Relaxed structures: amorphous SiO2/HfO2 with an oxide layer of 75% Ga and 25% Ac

Each slab has the added oxide between SiO2 below and HfO2 above. Learned potentials melted, quenched and relaxed it. DFT then relaxed only its middle, for up to 12 steps.

A slab (Ac2Ga6Hf24O108Si24), relaxed in r2SCAN:
164
Lattice="10.5 0 0 0 10.5 0 0 0 29" pbc="T T F"
O 6.974 1.133 5.229
O 4.211 0.313 5.41
O 9.504 0.503 5.419
O 8.792 3.213 5.419
O 1.548 0.157 5.453
Si 8.408 1.641 5.818
O 10.424 8.464 5.947
Si 5.689 0.572 6.08
Si 2.854 0.858 6.125
O 9.564 5.928 6.067
Si 0.152 10.073 6.113
O 3.076 2.492 6.2
O 7.142 5.053 6.346
Si 8.686 4.574 6.364
O 6.045 9.573 6.574
Si 9.586 7.378 6.844
O 8.088 7.968 6.944
O 4.683 4.481 6.963
O 5.433 1.809 7.116
Si 4.251 2.934 7.262
Si 5.97 5.375 7.41
O 8.391 1.663 7.453
O 5.741 6.997 7.489
Si 6.633 8.383 7.487
O 2.651 0.529 7.736
O 0.215 10.229 7.748
O 0.504 2.255 7.791
O 9.149 4.119 7.858
Si 9.465 2.589 8.255
Si 1.196 0.878 8.37
O 10.138 7.206 8.378
O 3.826 2.789 8.802
O 6.43 4.784 8.845
O 6.766 9.087 8.929
O 4.435 10.28 9.492
O 9.35 2.038 9.776
O 1.697 0.632 9.912
O 6.899 1.036 9.899
Si 10.366 6.834 9.907
Si 6.017 10.147 9.929
O 1.093 5.791 9.998
Si 3.745 3.064 10.402
Si 6.329 4.709 10.429
Si 3.223 0.278 10.481
O 9.025 6.123 10.478
Si 8.374 1.003 10.614
O 8.856 9.963 10.703
O 2.345 3.724 10.874
O 4.983 3.969 10.887
O 7.685 3.95 10.934
O 3.798 1.643 11.146
O 6.353 6.199 11.089
O 0.16 7.973 11.104
Si 1.336 4.868 11.328
Si 8.864 4.883 11.538
O 6 9.717 11.453
O 3.045 9.683 11.658
O 10.346 4.28 11.777
Ga 9.098 8.722 12.051
O 8.372 1.597 12.15
O 1.888 5.824 12.51
Si 6.811 6.45 12.629
Ga 1.168 7.46 12.721
O 8.166 5.528 12.888
O 7.354 7.99 12.864
Ga 6.21 9.536 13.196
Si 3.2 9.725 13.285
O 9.372 9.944 13.384
O 5.567 5.946 13.491
Si 8.591 0.868 13.567
O 10.033 7.428 13.581
O 2.892 0.707 13.838
O 1.977 8.725 13.751
O 4.597 9.167 13.872
O 7.071 0.443 14.154
O 4.222 3.568 14.324
Si 4.85 5.012 14.63
O 9.537 1.534 14.664
Ga 9.689 6.191 14.894
O 1.587 3.612 15.104
Hf 3.101 2.081 15.225
O 9.409 4.412 15.22
O 3.657 5.95 15.259
Ac 0.179 9.62 15.518
Ga 10.44 2.831 15.671
Ga 2.044 5.246 15.743
O 5.983 4.949 15.791
O 8.2 6.746 15.931
O 1.304 1.238 15.993
O 4.768 1.294 16.032
O 0.711 6.527 15.954
O 8.023 9.447 16.247
Hf 6.741 0.871 16.346
O 7.693 2.602 16.252
Hf 7.805 4.54 16.587
Si 8.095 8.007 17.008
O 10.336 2.768 17.567
O 2.304 5.095 17.601
O 2.894 2.508 17.742
Ac 4.671 6.407 17.654
O 5.795 10.115 17.671
O 10.1 0.002 17.758
O 9.57 7.937 17.818
O 2.731 10.369 17.823
O 2.412 7.693 17.936
O 9.45 5.192 18.036
O 6.842 7.725 18.006
Hf 1.149 1.203 18.15
O 6.158 2.032 18.123
Hf 0.742 6.435 18.215
Hf 4.367 1.083 18.259
O 6.818 4.895 18.287
Hf 9.847 3.718 19.329
Hf 2.697 3.879 19.337
O 4.428 4.829 19.384
Hf 2.71 9.037 19.407
Hf 6.084 9.139 19.404
Hf 9.902 9.319 19.397
Hf 6.142 3.5 19.451
O 0.961 5.038 19.694
O 7.985 9.564 19.722
O 1.014 2.474 19.837
O 4.535 7.751 19.804
O 1.118 10.346 19.791
O 4.406 10.27 19.803
O 4.326 2.402 19.919
O 8.069 2.84 19.908
O 0.785 7.756 19.861
O 2.716 8.901 21.549
O 9.719 8.902 21.55
O 2.713 3.654 21.554
O 6.224 3.651 21.557
O 9.72 3.653 21.557
O 6.224 8.901 21.551
O 2.715 1.125 21.749
O 6.221 1.124 21.746
O 2.719 6.373 21.749
O 6.217 6.372 21.745
O 9.716 6.372 21.75
O 9.717 1.125 21.751
Hf 0.966 2.24 22.04
Hf 4.467 2.238 22.033
Hf 7.969 2.242 22.038
Hf 0.966 7.487 22.031
Hf 4.468 7.488 22.034
Hf 7.968 7.49 22.032
Hf 2.716 4.902 23.141
Hf 6.217 4.904 23.14
Hf 9.716 4.903 23.143
Hf 2.716 10.149 23.136
Hf 9.717 10.15 23.137
Hf 6.219 10.153 23.136
O 0.969 3.606 23.517
O 4.464 3.607 23.505
O 7.972 3.607 23.515
O 0.97 8.853 23.506
O 4.468 8.856 23.504
O 7.97 8.856 23.507
O 0.966 0.795 23.567
O 4.468 0.797 23.558
O 7.967 0.799 23.565
O 0.966 6.049 23.564
O 4.469 6.05 23.567
O 7.963 6.051 23.564

A slab (Ac2Ga6Hf24O108Si24), relaxed in r2SCAN:
164
Lattice="10.5 0 0 0 10.5 0 0 0 29" pbc="T T F"
O 3.003 5.303 5.386
O 2.218 7.992 5.42
O 0.328 6.162 5.619
O 0.389 10.054 5.656
O 3.007 0.001 5.949
O 3.948 2.685 5.94
Si 1.937 6.441 5.924
O 8.006 0.011 6.077
O 9.13 8.247 6.145
Si 4.059 4.326 6.232
O 5.602 4.932 6.166
Si 1.809 9.397 6.182
O 8.254 5.712 6.384
Si 9.46 9.825 6.44
Si 9.542 6.713 6.497
Si 3.913 1.186 6.659
O 5.473 0.71 6.815
Si 6.841 5.403 7.164
Si 6.946 0.243 7.321
O 2.064 6.485 7.549
O 3.537 4.511 7.713
O 1.465 8.93 7.744
O 9.767 10.467 7.93
O 6.519 6.773 7.987
O 10.076 6.903 8.024
O 3.166 1.264 8.104
O 7.048 4.171 8.219
O 6.835 9.361 8.191
O 7.665 1.368 8.272
Si 1.074 7.456 8.385
Si 9.141 1.09 8.946
Si 6.793 7.977 9.046
O 10.055 2.446 9.182
Si 3.626 4.071 9.211
O 4.853 2.932 9.356
Si 5.979 4.139 9.518
Si 3.635 0.65 9.551
O 2.095 3.801 9.629
O 4.715 5.241 9.659
O 5.232 0.405 9.935
O 8.088 7.487 9.898
O 1.162 7.272 9.977
O 3.316 9.561 9.993
Si 0.587 3.338 10.152
O 5.648 8.194 10.177
O 8.905 0.45 10.423
O 10.432 4.82 10.384
O 2.852 1.539 10.591
Si 4.821 9.484 10.687
O 6.656 4.359 10.964
Si 0.548 6.189 11.008
Si 8.275 7.442 11.507
O 0.86 2.645 11.606
O 9.785 6.831 11.855
Si 9.013 10.363 11.938
Si 2.368 2.067 12.021
O 8.18 8.948 12.028
O 1.748 5.856 12.052
O 4.56 6.008 12.078
Si 6.049 5.327 12.162
O 7.221 6.468 12.275
O 4.906 9.684 12.28
O 0.02 10.089 12.336
O 3.353 3.235 12.549
Si 3.144 6.304 12.82
O 8.254 0.819 13.014
O 2.45 0.902 13.101
O 3.007 7.781 13.373
O 5.907 4.367 13.464
Ga 1.203 10.299 13.7
Si 5.199 9.662 13.87
O 3.087 5.477 14.249
O 6.166 8.433 14.22
O 5.982 0.567 14.381
Hf 3.938 3.733 14.393
Si 7.577 1.06 14.466
Ac 10.094 6.202 14.604
O 0.975 8.789 14.749
O 7.692 2.603 14.866
O 3.946 9.601 14.914
Ga 6.86 4.158 15.089
O 0.409 0.772 15.16
O 7.75 5.695 15.338
O 8.805 8.101 15.273
O 2.735 2.721 15.482
Hf 2.946 7.7 15.458
Ga 9.924 9.563 15.572
O 8.307 0.197 15.659
Hf 6.913 7.566 15.816
O 5.244 4.15 15.991
O 0.214 4.189 16.018
O 1.392 6.556 16.065
O 4.743 6.992 16.18
Hf 0.956 2.372 16.305
Ac 4.666 0.088 17.069
O 6.766 9.11 17.243
O 2.672 8.806 17.258
O 9.84 1.592 17.544
O 10.143 9.501 17.47
O 2.36 1.07 17.59
O 6.606 1.407 17.673
Hf 4.896 5.347 17.747
Hf 0.892 5.433 17.721
O 6.735 6.554 17.708
O 9.709 6.68 17.651
Hf 8.216 0.254 17.823
Ga 1.38 10.051 17.947
O 2.94 6.061 17.976
O 1.343 3.432 18.26
Ga 8.098 5.408 18.437
O 4.055 3.711 18.461
O 6.648 4.2 18.622
O 9.583 4.406 18.7
O 4.671 9.017 19.039
Hf 3.009 7.743 19.131
Hf 2.918 2.373 19.22
Ga 6.37 2.469 19.249
Hf 9.936 7.998 19.181
Hf 6.458 8.064 19.167
Hf 10.033 2.587 19.255
O 8.233 9.258 19.293
O 1.285 9.016 19.447
O 4.727 1.445 19.64
O 8.217 1.57 19.627
O 1.056 6.521 19.599
O 4.84 6.56 19.605
O 1.121 1.396 19.79
O 8.191 6.717 19.762
O 2.94 2.571 21.337
O 6.437 2.571 21.334
O 9.938 2.573 21.334
O 2.94 7.818 21.321
O 6.443 7.822 21.32
O 9.947 7.819 21.318
O 2.941 0.043 21.525
O 6.44 0.045 21.529
O 9.943 0.045 21.522
O 2.943 5.289 21.52
O 6.441 5.292 21.513
O 9.942 5.291 21.518
Hf 1.192 1.159 21.817
Hf 4.69 1.16 21.821
Hf 8.192 1.16 21.818
Hf 1.193 6.406 21.801
Hf 4.692 6.408 21.799
Hf 8.192 6.409 21.799
Hf 2.942 3.824 22.919
Hf 6.441 3.827 22.914
Hf 9.94 3.825 22.916
Hf 2.941 9.067 22.909
Hf 6.442 9.069 22.91
Hf 9.943 9.068 22.906
O 1.187 2.526 23.291
O 4.693 2.529 23.294
O 8.189 2.531 23.29
O 1.192 4.969 23.334
O 4.693 4.973 23.335
O 8.188 4.975 23.333
O 1.191 7.77 23.277
O 4.695 7.775 23.272
O 8.194 7.776 23.272
O 1.191 10.212 23.338
O 4.688 10.216 23.344
O 8.194 10.217 23.339

A slab (Ac2Ga6Hf24O108Si24), relaxed in r2SCAN:
164
Lattice="10.5 0 0 0 10.5 0 0 0 29" pbc="T T F"
O 2.867 2.865 5.416
O 5.545 3.432 5.382
O 0.218 3.483 5.377
O 0.972 0.906 5.514
O 7.656 1.917 5.451
O 0.403 8.743 5.571
O 8.999 10.304 5.571
O 10.279 6.094 5.688
O 8.203 4.44 5.787
Si 1.363 2.436 5.904
Si 7.058 3.302 5.999
Si 9.795 4.607 6.138
O 2.228 7.192 6.1
Si 0.024 10.211 6.092
Si 7.805 0.562 6.316
Si 4.264 2.882 6.262
Si 0.621 7.326 6.311
O 6.435 10.212 6.312
O 4.045 9.175 6.561
O 4.459 1.349 6.79
Si 3.308 7.849 7.109
Si 5.028 10.358 7.094
O 4.31 6.599 7.399
O 1.403 2.57 7.526
O 4.238 3.925 7.519
O 6.815 3.069 7.57
O 10.083 4.404 7.749
O 0.079 10.281 7.73
O 8.265 0.832 7.861
O 2.075 5.135 7.931
O 0.199 7.421 7.896
Si 3.682 5.298 8.153
Si 1.043 3.939 8.326
O 2.537 8.238 8.498
O 5.268 10.115 8.673
Si 9.358 0.05 8.782
Si 7.227 3.613 9.037
O 7.381 5.218 9.174
Si 1.135 7.752 9.172
O 8.583 2.978 9.637
O 7.997 9.781 9.586
O 3.988 5.426 9.694
O 0.734 3.454 9.847
O 10.079 0.982 9.914
O 6.034 3.186 10.026
O 0.11 8.735 10.012
Si 6.375 10.007 9.955
O 1.598 6.533 10.141
Si 9.963 2.537 10.323
O 8.442 7.242 10.408
Si 7.601 5.901 10.641
Si 2.987 6.028 10.82
O 6.138 0.786 10.982
O 5.892 8.812 10.975
Si 9.549 8.142 11.155
O 6.166 6.232 11.294
Si 5.987 2.366 11.403
O 3.738 7.312 11.448
O 8.374 4.906 11.658
O 2.814 4.805 11.813
Si 5.312 7.511 11.781
O 9.872 2.764 11.976
O 10.462 7.133 12.014
O 4.646 2.778 12.177
O 8.999 9.267 12.165
O 7.249 2.648 12.413
Si 8.548 3.631 12.643
O 0.987 0.298 12.743
Si 3.588 3.853 12.887
Ga 1.012 1.952 13.299
O 5.413 7.646 13.393
Ga 10.3 9.649 13.402
O 2.45 2.925 13.494
Si 0.209 6.856 13.582
O 0.794 5.389 13.734
O 4.391 4.786 13.917
O 1.08 8.267 14.026
Ac 6.152 10.064 14.077
O 8.784 3.977 14.172
O 9.334 7.123 14.396
O 3.911 10.027 14.4
Ga 4.65 6.425 14.695
O 0.119 2.227 14.879
Ga 2.584 9.044 14.974
O 9.496 9.835 15.046
Hf 0.251 4.35 15.379
O 3.233 7.337 15.583
O 6.901 1.159 15.674
O 6.017 6.021 15.816
Ga 10.333 0.745 15.912
O 1.966 3.845 16.142
O 0.711 6.356 16.166
Hf 9.759 7.864 16.232
O 6.64 8.989 16.212
O 1.483 10.3 16.19
Ac 7.16 3.707 16.326
Ga 6.76 7.276 16.924
O 9.504 4.239 16.972
O 8.501 6.615 17.104
Hf 7.362 0.179 17.335
O 9.247 1.305 17.288
Hf 2.249 6.845 17.43
O 8.849 9.206 17.549
O 3.698 5.367 17.65
O 3.673 1.799 17.685
O 3.13 8.85 17.803
Hf 2.275 0.27 18.039
Hf 2.505 3.653 17.966
O 0.585 7.965 17.973
O 6.685 2.039 18.2
O 1.205 2.173 18.395
O 6.639 4.764 18.463
O 5.834 7.344 18.531
O 1.163 5.201 18.576
Hf 9.634 5.293 18.74
O 5.868 10.247 18.696
Hf 5.042 1.671 19.168
Hf 9.926 1.701 19.185
Hf 5.031 5.458 19.189
Hf 4.584 8.759 19.211
O 0.72 10.414 19.221
Hf 9.84 8.875 19.252
O 9.149 3.547 19.635
O 3.976 3.567 19.608
O 3.575 0.117 19.711
O 8.708 0.117 19.72
O 3.557 7.033 19.726
O 9.031 7.032 19.712
O 4.863 1.811 21.341
O 10.114 1.812 21.343
O 4.865 5.314 21.343
O 10.115 5.313 21.344
O 4.865 8.812 21.343
O 10.115 8.812 21.342
O 2.336 1.81 21.537
O 7.586 1.81 21.537
O 2.336 5.308 21.538
O 7.587 5.309 21.538
O 2.337 8.807 21.538
O 7.586 8.809 21.538
Hf 3.449 0.059 21.826
Hf 8.7 0.059 21.825
Hf 3.45 3.559 21.826
Hf 8.702 3.558 21.826
Hf 3.451 7.059 21.828
Hf 8.701 7.06 21.827
Hf 0.864 1.808 22.926
Hf 6.114 1.808 22.927
Hf 0.864 5.307 22.929
Hf 6.115 5.307 22.928
Hf 0.865 8.806 22.928
Hf 6.114 8.807 22.927
O 2.01 0.057 23.349
O 4.818 0.063 23.299
O 7.26 0.057 23.349
O 10.069 0.061 23.3
O 4.819 3.562 23.298
O 10.068 3.561 23.3
O 4.818 7.062 23.302
O 10.068 7.063 23.302
O 2.01 3.558 23.352
O 7.26 3.557 23.351
O 2.009 7.055 23.351
O 7.259 7.057 23.35

A slab (Ac2Ga6Hf24O108Si24), relaxed in r2SCAN:
164
Lattice="10.5 0 0 0 10.5 0 0 0 29" pbc="T T F"
O 1.528 5.65 5.341
O 10.086 7.745 5.44
O 2.357 2.89 5.542
O 7.409 8.107 5.528
O 4.692 8.739 5.481
O 2.846 0.21 5.589
O 0.362 1.265 5.616
O 3.949 4.829 5.966
Si 0.961 7.053 6.022
O 2.122 8.178 5.96
O 8.904 10.155 6.01
Si 1.901 1.433 6.104
Si 2.369 4.428 6.096
O 8.444 2.309 6.241
Si 8.849 8.543 6.161
Si 3.306 9.261 6.188
O 6.804 4.389 6.254
Si 5.981 8.136 6.292
Si 9.491 1.085 6.461
Si 5.364 5.053 6.735
O 5.612 6.641 6.775
Si 8.04 3.655 7.065
O 9.398 4.539 7.317
O 0.579 6.617 7.539
O 1.598 4.3 7.551
O 6.166 9.104 7.6
O 1.927 1.31 7.737
O 8.875 8.168 7.735
O 3.611 9.394 7.787
O 9.86 1.13 8.049
Si 0.256 5.11 8.055
O 5.057 4.369 8.166
O 7.438 3.297 8.542
Si 4.966 9.235 8.678
Si 0.757 1.27 8.853
Si 6.053 3.714 9.249
Si 8.837 8.258 9.373
O 5.056 0.069 9.54
O 1.334 10.411 9.474
O 0.081 4.987 9.659
O 4.926 7.928 9.669
O 8.799 6.734 9.891
O 7.532 9.011 10.032
O 0.563 2.304 10.067
O 5.338 2.55 10.067
O 10.056 8.878 10.208
O 6.415 4.839 10.31
Si 5.362 1.099 10.725
Si 9.792 5.833 10.81
Si 0.83 9.697 10.797
Si 5.07 7.548 11.236
O 6.841 0.684 11.33
O 2.01 8.802 11.351
Si 7.204 9.611 11.503
Si 0.365 1.987 11.675
Si 6.97 5.296 11.716
O 8.613 5.164 11.806
O 0.396 6.392 11.831
O 3.807 6.788 11.814
O 6.413 6.799 11.778
O 0.444 0.361 11.863
O 5.572 9.025 11.944
O 4.335 1.028 11.97
Ga 2.037 7.17 12.069
O 9.498 2.483 12.297
O 1.587 2.768 12.427
O 8.2 9.209 12.666
O 6.452 4.379 12.972
Ga 4.737 10.261 13.163
O 3.306 4.313 13.714
Si 1.875 3.548 13.818
O 1.967 7.579 13.879
Ac 8.749 3.636 14.111
Ga 5.009 3.95 14.061
O 6.33 10.342 14.213
O 0.681 4.555 14.258
Ga 7.777 8.933 14.435
O 7.704 7.028 14.481
O 3.464 9.929 14.462
O 5.071 2.096 14.576
Si 3.036 8.346 14.838
O 4.386 7.47 14.911
O 2.013 2.375 14.981
Si 6.304 1.13 15.25
O 7.677 1.873 15.325
Ac 0.082 6.738 15.409
O 5.65 4.677 15.643
Hf 6.123 6.755 15.596
O 9.178 9.149 15.632
Hf 3.499 1.503 15.866
O 2.077 8.451 16.157
O 9.091 4.997 16.255
O 6.507 8.615 16.266
O 5.41 0.668 16.548
O 3.786 3.036 17.234
O 3.088 0.522 17.518
O 6.595 6.118 17.483
Hf 9.193 9.66 17.531
O 0.892 5.313 17.614
O 0.434 0.225 17.669
O 7.588 0.436 17.747
Hf 5.502 4.299 17.77
O 3.817 5.586 17.788
Ga 9.065 4.296 17.884
O 0.077 8.089 17.943
O 7.367 3.51 18.023
O 4.03 8.637 17.963
Hf 2.039 9.296 17.986
Hf 5.963 9.436 17.996
Ga 2.405 4.345 18.139
O 7.914 8.457 18.525
O 9.528 2.807 18.885
O 2.053 2.749 19.104
Hf 3.794 1.571 19.161
Hf 7.389 1.772 19.177
O 5.43 2.743 19.207
Hf 0.574 6.559 19.188
Hf 0.409 1.444 19.284
Hf 7.256 6.749 19.259
Hf 3.973 6.982 19.264
O 9.129 5.655 19.433
O 2.125 7.886 19.444
O 5.616 0.303 19.588
O 5.717 8.008 19.571
O 9.193 0.318 19.731
O 5.628 5.42 19.7
O 2.151 0.176 19.756
O 2.22 5.407 19.78
O 0.399 1.385 21.348
O 7.402 1.386 21.349
O 0.402 6.633 21.348
O 3.901 6.634 21.345
O 7.4 6.636 21.347
O 3.9 1.384 21.35
O 0.404 4.107 21.544
O 3.902 4.107 21.545
O 7.402 4.109 21.543
O 0.407 9.358 21.546
O 3.903 9.357 21.545
O 7.402 9.359 21.544
Hf 2.153 5.222 21.832
Hf 5.653 5.223 21.831
Hf 9.153 5.222 21.83
Hf 2.155 10.472 21.835
Hf 5.653 10.473 21.834
Hf 9.154 10.472 21.832
Hf 0.403 2.636 22.933
Hf 3.903 2.637 22.934
Hf 7.403 2.637 22.933
Hf 0.404 7.886 22.932
Hf 3.902 7.884 22.932
Hf 7.402 7.886 22.932
O 2.151 1.344 23.304
O 5.652 1.344 23.304
O 9.153 1.34 23.305
O 2.155 6.593 23.302
O 5.651 6.593 23.302
O 9.152 6.59 23.302
O 2.153 3.785 23.362
O 5.653 3.784 23.359
O 9.153 3.782 23.355
O 2.153 9.034 23.364
O 5.652 9.034 23.36
O 9.153 9.03 23.355

A slab (Ac2Ga6Hf24O108Si24), relaxed in r2SCAN:
164
Lattice="10.5 0 0 0 10.5 0 0 0 29" pbc="T T F"
O 2.196 9.582 5.228
O 3.457 1.497 5.367
O 4.907 9.695 5.387
O 2.229 6.995 5.513
O 3.56 4.339 5.61
O 10.252 8.343 5.744
Si 3.481 10.419 5.798
Si 1.383 8.343 5.947
O 7.583 8.795 5.998
Si 3.714 2.834 6.297
Si 2.72 5.62 6.277
O 10.402 2.577 6.508
Si 6.082 9.27 6.463
O 9.355 0.16 6.583
O 1.267 4.969 6.598
Si 9.071 9.065 6.654
O 5.261 2.635 6.817
O 6.335 0.138 7.278
Si 0.986 3.529 7.272
O 5.471 8.047 7.327
Si 9.438 1.567 7.364
O 2.467 2.821 7.394
O 3.37 10.364 7.439
O 7.912 2.169 7.517
O 3.667 6.087 7.523
Si 6.341 1.71 7.634
O 1.453 8.596 7.553
O 9.073 8.654 8.243
Si 4.519 7.212 8.336
Si 2.511 9.425 8.457
O 0.241 3.894 8.645
O 10.253 1.353 8.758
O 9.43 6.233 8.983
O 3.45 8.221 9.047
O 5.99 1.922 9.232
O 5.202 6.344 9.529
Si 8.968 7.709 9.521
O 1.85 10.376 9.54
Si 10.203 4.986 9.655
Si 0.695 0.892 10.072
O 7.587 7.923 10.31
O 9.01 4.195 10.423
O 10.141 8.263 10.455
Si 6.361 1.184 10.582
O 5.848 10.219 10.648
O 0.826 5.53 10.701
O 1.149 2.216 10.797
Si 5.33 6.089 11.134
O 6.761 5.335 11.4
O 0.181 10.479 11.434
Ga 6.455 8.724 11.51
O 7.299 1.836 11.627
Si 8.291 4.952 11.66
O 4.177 5.111 11.814
O 5.255 7.469 11.936
Si 0.005 8.891 11.871
O 9.252 6.185 12.092
Si 0.429 6.126 12.193
O 0.994 7.67 12.418
O 5.569 3.144 12.682
O 8.403 3.731 12.733
Ac 0.37 2.687 12.946
Si 4.295 4.06 13.038
O 9.486 8.985 13.131
Si 7.09 2.808 13.155
O 3.137 2.862 13.151
O 6.978 9.398 13.209
O 0.782 5.016 13.279
O 4.614 0.558 13.562
Si 3.378 1.447 13.983
Si 8.183 8.592 13.99
O 1.857 0.809 14.089
O 7.395 1.514 14.119
O 7.808 7.095 14.317
O 4.356 4.72 14.542
Ga 6.081 0.016 14.588
O 6.953 3.88 14.603
O 9.553 2.976 15.238
O 5.4 8.89 15.393
O 8.313 9.439 15.43
O 3.525 1.765 15.619
O 1.755 3.897 15.632
Ac 6.443 5.979 15.824
O 0.089 6.476 15.777
Ga 1.849 0.635 15.966
Hf 7.637 2.648 15.956
Hf 10.46 4.514 16.128
Hf 3.57 3.819 16.241
O 2.138 9.239 16.154
O 6.367 0.966 16.274
Ga 0.764 7.93 16.507
Ga 4.022 9.117 16.464
O 5.811 3.482 16.907
Si 8.518 8.989 16.96
O 0.769 1.475 17.073
O 8.382 4.333 17.147
O 8.033 7.459 17.262
O 10.107 9.208 17.312
O 4.164 0.04 17.674
O 3.639 5.327 17.656
Hf 5.418 1.688 17.908
O 3.631 2.725 18.047
O 0.601 4.109 18.029
O 4.104 8.003 17.967
O 7.651 9.694 18.141
O 1.038 7.329 18.277
O 7.558 2.023 18.453
Ga 2.815 6.88 18.6
O 6.503 5.741 18.8
Hf 0.749 1.964 18.956
Hf 7.678 4.101 19.065
Hf 7.591 7.318 19.245
O 1.89 0.327 19.281
Hf 3.846 4.176 19.421
Hf 0.583 9.311 19.379
Hf 4.251 9.539 19.444
O 9.806 0.558 19.502
O 8.995 5.802 19.549
Hf 7.784 0.4 19.672
O 5.707 0.537 19.663
Hf 0.376 5.122 19.673
O 5.727 3.334 19.84
O 9.573 3.277 19.93
O 2.401 5.668 19.906
O 2.16 3.122 20.023
O 5.892 8.329 19.959
O 2.474 8.45 19.979
O 9.284 8.416 19.985
O 0.594 4.414 21.59
O 4.093 4.412 21.591
O 7.595 4.414 21.59
O 0.593 9.662 21.572
O 4.09 9.661 21.572
O 7.592 9.661 21.574
O 0.595 1.891 21.781
O 4.098 1.888 21.78
O 7.597 1.89 21.782
O 0.594 7.135 21.773
O 4.095 7.136 21.775
O 7.594 7.135 21.774
Hf 2.347 3.005 22.076
Hf 5.846 3.004 22.077
Hf 9.345 3.006 22.076
Hf 2.345 8.253 22.057
Hf 5.845 8.252 22.056
Hf 9.345 8.251 22.057
Hf 0.596 0.416 23.16
Hf 4.096 0.414 23.159
Hf 7.596 0.416 23.161
Hf 0.594 5.672 23.169
Hf 4.094 5.673 23.17
Hf 7.594 5.672 23.171
O 2.342 4.38 23.545
O 5.844 4.38 23.545
O 9.343 4.38 23.546
O 2.346 9.627 23.525
O 5.843 9.627 23.523
O 9.347 9.625 23.524
O 2.346 1.566 23.596
O 5.848 1.565 23.599
O 9.346 1.564 23.598
O 2.343 6.822 23.59
O 5.844 6.822 23.592
O 9.344 6.821 23.592

A slab (Ac2Ga6Hf24O108Si24), relaxed in r2SCAN:
164
Lattice="10.5 0 0 0 10.5 0 0 0 29" pbc="T T F"
O 2.8 1.732 5.178
O 3.78 4.45 5.272
O 2.109 9.531 5.411
O 5.702 6.305 5.527
O 2.849 6.98 5.603
Si 4.111 5.93 5.922
Si 3.501 2.99 5.961
O 8.087 7.658 5.997
Si 2.239 0.499 6.109
O 0.204 7.961 6.309
Si 1.842 8.138 6.252
O 8.111 5.045 6.399
Si 7.133 6.383 6.399
O 0.777 1.049 6.536
O 4.866 2.257 6.451
O 9.102 10.183 6.514
O 8.94 2.442 6.824
Si 9.228 8.556 6.766
Si 9.775 1.052 7.123
O 2.535 3.349 7.225
O 3.264 0.193 7.39
Si 8.142 3.76 7.424
O 4.159 5.885 7.546
O 6.579 3.515 7.702
O 2.259 8.384 7.821
Si 5.511 2.351 7.925
O 6.653 6.576 7.941
O 4.837 8.443 7.955
Si 3.508 9.333 8.284
Si 5.133 6.892 8.389
O 8.918 8.432 8.357
O 6.283 1.079 8.571
O 9.939 0.973 8.743
Si 2.794 3.078 8.794
O 8.663 4.085 8.935
O 4.367 2.756 8.994
O 1.807 1.879 9.177
O 2.451 4.394 9.648
O 3.616 9.695 9.833
Si 0.481 1.404 9.935
O 4.859 6.553 9.927
Si 8.46 8.685 9.887
Si 6.848 0.927 10.088
O 7.864 10.183 10.131
Si 7.923 3.84 10.39
O 6.448 4.512 10.513
O 7.27 7.75 10.503
O 7.631 2.248 10.564
O 0.884 0.104 10.81
O 9.698 8.347 10.853
O 5.522 0.71 11.015
O 10.47 2.494 11.027
Si 5.309 5.509 11.089
Si 4.443 10.021 11.179
Si 2.589 4.23 11.258
O 2.831 2.672 11.571
O 8.921 4.381 11.579
O 3.946 4.962 11.743
O 1.154 4.758 11.824
O 5.259 8.796 11.782
Si 6.511 7.811 11.947
Si 10.37 3.772 12.054
Si 1.56 10.31 12.231
O 3.223 10.406 12.196
O 6.015 6.326 12.285
Ga 9.68 8.009 12.576
O 0.92 8.976 12.836
Ga 3.146 1.952 13.171
O 7.625 8.121 13.153
O 1.378 1.033 13.319
O 10.43 3.506 13.67
O 4.629 1.638 14.142
O 9.983 7.16 14.068
O 2.531 3.288 14.392
O 2.446 6.81 14.377
O 5.409 8.202 14.463
Si 6.915 7.835 14.756
Hf 1.066 8.095 14.839
Si 1.003 3.462 14.929
Ga 1.116 0.571 15.135
O 2.351 9.757 15.198
O 10.252 9.853 15.328
Ga 4.501 2.952 15.43
O 7.184 6.373 15.435
O 4.419 4.827 15.675
O 7.48 8.993 15.748
O 0.591 2.143 15.858
O 1.055 4.628 16.043
Hf 2.739 5.919 16.04
Ac 4.582 9.785 16.023
O 6.279 3.263 16.224
Ga 6.168 5.12 16.244
O 8.228 1.353 16.64
O 1.166 7.29 16.688
Hf 8.913 9.998 16.713
O 3.838 1.911 16.756
O 3.939 7.434 16.827
Ga 6.805 2.034 17.529
O 6.161 5.606 18.113
O 9.218 8.418 18.058
O 5.767 0.633 18.199
Ac 10.026 2.791 18.186
O 2.805 10.308 18.191
O 9.886 0.397 18.311
O 2.667 5.731 18.279
O 9.427 5.73 18.272
O 6.156 8.259 18.373
Hf 0.626 6.65 18.531
Hf 4.54 6.962 18.627
Hf 3.652 1.581 18.654
Hf 7.847 6.998 18.768
O 7.491 3.096 18.892
O 1.966 2.785 19.017
O 4.535 3.235 19.488
O 0.817 8.271 19.677
Hf 6.239 4.294 19.884
Hf 2.717 4.425 19.892
O 4.094 8.344 19.914
Hf 2.422 9.506 19.944
Hf 9.588 9.659 19.866
Hf 6.156 9.758 19.856
O 1.031 5.494 20.225
O 7.893 8.379 20.199
O 4.303 0.406 20.348
O 7.823 0.363 20.282
O 4.457 5.619 20.288
O 7.591 5.725 20.324
O 0.858 0.273 20.424
O 2.61 4.419 21.991
O 6.11 4.418 21.993
O 9.61 4.42 21.995
O 2.61 9.668 21.992
O 6.109 9.669 21.993
O 9.609 9.67 21.991
O 2.61 1.695 22.188
O 6.111 1.696 22.189
O 9.61 1.696 22.189
O 2.61 6.946 22.19
O 6.111 6.945 22.189
O 9.611 6.948 22.186
Hf 0.859 0.583 22.474
Hf 4.36 0.583 22.476
Hf 7.859 0.584 22.476
Hf 0.859 5.834 22.477
Hf 4.36 5.833 22.477
Hf 7.861 5.833 22.477
Hf 2.61 3.169 23.575
Hf 6.11 3.17 23.577
Hf 9.611 3.169 23.577
Hf 2.611 8.419 23.576
Hf 6.112 8.418 23.576
Hf 9.611 8.418 23.575
O 0.863 4.464 23.949
O 4.356 4.464 23.95
O 0.858 9.714 23.947
O 4.36 9.713 23.95
O 7.859 9.713 23.949
O 0.859 2.023 24
O 4.36 2.023 24.001
O 7.861 2.025 24.002
O 7.857 4.465 23.951
O 0.859 7.273 24.002
O 4.361 7.273 24.001
O 7.863 7.273 24.002
